Relaxed surfaces of HgSnS (P21/m)

Miller indices refer to the conventional cell with roughly a = 6.4 Å, b = 3.9 Å, c = 7.7 Å, beta = 112.7°. A slab's termination, or an adsorbate's site, needn't be the most stable one. Unless it was free, the lattice is the bulk crystal's, which may come from another functional.

A (001) slab (4 Hg, 4 S and 4 Sn atoms), relaxed in r2SCAN+rVV10:
12
Lattice="3.9234 0 0 0 6.2898 0 0 0 25.89" pbc="T T F"
Hg 2.943 0.706 7.029
S 0.981 3.72 8.196
Sn 2.943 4.736 9.594
Sn 0.981 1.536 9.654
S 2.943 2.536 11.083
Hg 0.981 5.737 12.099
Hg 2.943 4.131 13.791
S 0.981 1.042 14.807
Sn 2.943 2.042 16.236
Sn 0.981 5.132 16.296
S 2.943 6.148 17.694
Hg 0.981 2.872 18.861

A (10-4) slab (12 Hg, 12 S and 12 Sn atoms), relaxed in r2SCAN+rVV10:
36
Lattice="3.9234 0 0 0 23.4128 0 0 0 26.4988" pbc="T T F"
Hg 0.981 5.287 7.029
S 2.943 8.486 7.253
Sn 0.981 9.916 8.243
Hg 0.981 22.698 8.689
S 2.943 2.513 9.026
Sn 2.943 6.88 9.297
Sn 0.981 3.866 10.099
S 0.981 8.299 10.325
Hg 2.943 11.413 10.397
Hg 0.981 16.508 10.588
S 2.943 19.815 10.741
Sn 2.943 0.791 11.008
Sn 0.981 21.208 11.779
S 0.981 2.133 12.119
Hg 2.943 5.534 12.224
Hg 0.981 10.505 12.584
S 2.943 13.805 12.652
Sn 2.943 18.177 12.771
Sn 0.981 15.168 13.728
S 0.981 19.541 13.846
Hg 2.943 22.84 13.914
Hg 0.981 4.399 14.275
S 2.943 7.8 14.38
Sn 2.943 12.137 14.72
Sn 0.981 9.142 15.49
S 0.981 13.531 15.758
Hg 2.943 16.838 15.911
Hg 0.981 21.933 16.102
S 2.943 1.634 16.173
Sn 2.943 6.067 16.4
Sn 0.981 3.053 17.202
S 0.981 7.42 17.473
Hg 2.943 10.648 17.809
Sn 2.943 0.017 18.255
S 0.981 1.447 19.246
Hg 2.943 4.646 19.47

A (10-3) slab (10 Hg, 10 S and 10 Sn atoms), relaxed in r2SCAN+rVV10:
30
Lattice="3.9234 0 0 0 17.4739 0 0 0 26.9697" pbc="T T F"
S 2.943 2.885 7.142
Hg 0.981 17.157 7.246
Sn 0.981 4.409 7.979
Sn 2.943 1.496 9.34
S 2.943 14.604 9.534
Hg 0.981 11.284 9.579
Hg 2.943 6.133 9.964
S 0.981 3.013 10.216
Sn 0.981 16.066 10.455
Sn 2.943 13.113 11.696
S 2.943 8.749 11.931
Hg 0.981 5.433 12.224
Hg 2.943 0.493 12.401
S 0.981 14.571 12.653
Sn 0.981 10.241 12.83
Sn 2.943 7.31 14.14
S 2.943 2.98 14.316
Hg 0.981 17.058 14.569
Hg 2.943 12.117 14.746
S 0.981 8.802 15.039
Sn 0.981 4.438 15.274
Sn 2.943 1.484 16.515
S 2.943 14.538 16.754
Hg 0.981 11.418 17.005
S 0.981 2.947 17.436
Hg 2.943 6.267 17.391
Sn 0.981 16.055 17.63
Sn 2.943 13.142 18.99
Hg 2.943 0.394 19.724
S 0.981 14.666 19.828

A (11-3) slab (12 Hg, 12 S and 12 Sn atoms), relaxed in r2SCAN+rVV10:
36
Lattice="7.4132 0 0 -1.117 10.8347 0 0 0 26.6251" pbc="T T F"
Sn 6.164 3.839 7.35
S 5.815 6.414 7.541
Hg 6.094 0.706 8.097
Hg 0.078 9.797 8.515
S 0.537 3.895 9.098
Sn 0.362 6.432 9.295
Sn 4.001 6.396 9.385
S 3.734 9.002 9.436
Hg 4.156 3.14 9.49
Hg 6.658 1.942 10.867
S 5.917 6.613 11.178
Sn 1.88 9.214 11.244
Sn 5.642 9.222 11.237
S 2.946 1.027 11.43
Hg 2.039 5.933 11.937
Hg 4.56 4.178 12.52
S 3.787 9.225 13.07
Sn 1.019 0.967 13.26
Sn 4.766 1.011 13.365
S 0.881 3.587 13.555
Hg 0.109 8.634 14.105
Hg 2.63 6.879 14.688
S 2.839 0.951 15.196
Sn 2.788 3.598 15.381
Sn 6.44 3.59 15.389
S 6.164 6.199 15.447
Hg 6.54 0.035 15.758
Hg 0.512 9.672 17.135
S 0.934 3.81 17.189
Sn 0.667 6.417 17.24
Sn 4.307 6.38 17.33
S 4.131 8.917 17.527
Hg 4.59 3.015 18.11
Hg 7.105 1.271 18.528
S 6.266 6.398 19.084
Sn 5.917 8.973 19.275

A (10-2) slab (8 Hg, 8 S and 8 Sn atoms), relaxed in r2SCAN+rVV10:
24
Lattice="3.9234 0 0 0 11.9012 0 0 0 27.8743" pbc="T T F"
S 2.943 3.662 7.111
Sn 0.981 5.333 7.612
Hg 0.981 0.515 7.9
Hg 2.943 7.456 9.203
Sn 2.943 2.773 9.549
S 0.981 4.437 10.093
S 2.943 10.463 10.661
Sn 0.981 0.193 11.269
Hg 0.981 7.236 11.566
Hg 2.943 2.436 12.78
Sn 2.943 9.451 13.103
S 0.981 11.088 13.715
S 2.943 5.226 14.159
Sn 0.981 6.862 14.771
Hg 0.981 1.976 15.094
Hg 2.943 9.077 16.308
Sn 2.943 4.219 16.605
S 0.981 5.851 17.213
S 2.943 11.876 17.781
Sn 0.981 1.639 18.325
Hg 0.981 8.857 18.672
Hg 2.943 3.897 19.974
Sn 2.943 10.981 20.262
S 0.981 0.75 20.763

A (012) slab (10 Hg, 10 S and 10 Sn atoms), relaxed in r2SCAN+rVV10 with the first 10 atoms held:
30
Lattice="6.2898 0 0 -2.7116 10.2876 0 0 0 25.7487" pbc="T T F"
S -0.156 8.974 10.801
Sn -1.182 6.569 10.997
Sn 2.048 5.029 12.215
S 1.023 2.624 12.411
Hg 4.136 0.455 12.887
Hg 3.021 8.15 12.862
S -0.156 5.981 13.338
Sn 5.108 3.576 13.534
Sn 2.048 2.036 14.752
S -1.689 9.919 14.948
Sn 4.787 0.716 7.239
S 1.145 8.557 7.42
Hg 4.265 6.054 7.861
Hg -0.163 3.441 8.152
S 2.689 1.604 8.252
Sn -1.062 9.576 8.401
Sn 2.094 8.051 9.743
S 1.055 5.654 9.893
Hg 5.767 0.91 10.257
Hg 3.946 3.356 10.349
Hg 3.21 5.249 15.399
Hg 1.39 7.695 15.492
S -0.189 2.951 15.856
Sn 5.062 0.554 16.006
Sn -0.783 9.317 17.347
S -1.822 7.001 17.496
Hg 1.029 5.164 17.597
Hg 2.892 2.551 17.888
S 6.011 0.047 18.328
Sn 2.37 7.889 18.51

A (10-4) slab (12 Hg, 12 S and 12 Sn atoms), relaxed in r2SCAN+rVV10:
36
Lattice="3.9234 0 0 0 23.4128 0 0 0 26.3114" pbc="T T F"
S 2.943 2.422 7.096
Sn 0.981 3.832 8.097
Hg 2.943 11.621 8.296
Hg 0.981 16.519 8.711
S 2.943 19.815 8.964
Sn 2.943 0.776 9.096
Sn 0.981 21.205 9.987
S 0.981 2.166 10.162
Hg 2.943 5.315 10.224
Hg 0.981 10.609 10.526
S 2.943 13.841 10.814
Sn 2.943 18.164 10.989
Sn 0.981 15.222 11.859
S 0.981 19.55 12.057
Hg 2.943 22.898 12.097
Hg 0.981 4.382 12.382
S 2.943 7.747 12.4
Sn 2.943 12.164 12.848
Sn 0.981 9.12 13.464
S 0.981 13.537 13.912
Hg 2.943 16.903 13.93
Hg 0.981 21.8 14.214
S 2.943 1.734 14.254
Sn 2.943 6.062 14.453
Sn 0.981 3.12 15.323
S 0.981 7.444 15.498
Hg 2.943 10.676 15.786
Hg 0.981 15.969 16.087
S 2.943 19.119 16.15
Sn 2.943 0.08 16.325
Sn 0.981 20.509 17.216
S 0.981 1.47 17.348
Hg 2.943 4.766 17.6
Hg 0.981 9.664 18.015
Sn 2.943 17.453 18.214
S 0.981 18.863 19.215

A (013) slab (12 Hg, 12 S and 12 Sn atoms), relaxed in r2SCAN+rVV10 with the first 14 atoms held:
36
Lattice="6.2898 0 0 -2.7116 13.5204 0 0 0 25.4734" pbc="T T F"
S 2.555 1.562 10.611
S 1.023 8.543 11.001
Hg 4.136 6.324 11.062
Sn 2.048 10.942 11.26
Sn -1.182 9.267 12.283
Hg 5.732 0.366 12.481
S -0.156 11.667 12.542
S 1.023 5.127 12.932
Hg 4.136 2.908 12.992
Sn 2.048 7.527 13.19
Sn 5.108 5.852 14.214
Hg 3.021 10.471 14.412
S -0.156 8.251 14.472
S 1.023 1.712 14.862
S 3.873 1.81 7.225
Hg -2.06 12.697 7.213
Sn 4.757 4.242 7.566
Sn 1.645 2.602 8.365
S 2.64 4.903 8.704
Hg -0.362 7.013 8.65
Hg -1.91 9.751 8.95
S 1.05 11.954 9.076
Sn 4.789 0.821 9.403
Sn -1.138 12.675 10.331
Hg -0.492 3.873 10.473
Hg 1.359 12.921 15
Sn 2.005 4.119 15.142
Sn 5.079 2.453 16.07
S -0.184 4.84 16.397
Hg 2.777 7.043 16.524
Hg 1.228 9.781 16.823
S -1.773 11.891 16.769
Sn 1.934 0.672 17.108
Sn 2.399 12.552 17.908
S 5.995 1.464 18.249
Hg 2.927 4.097 18.261
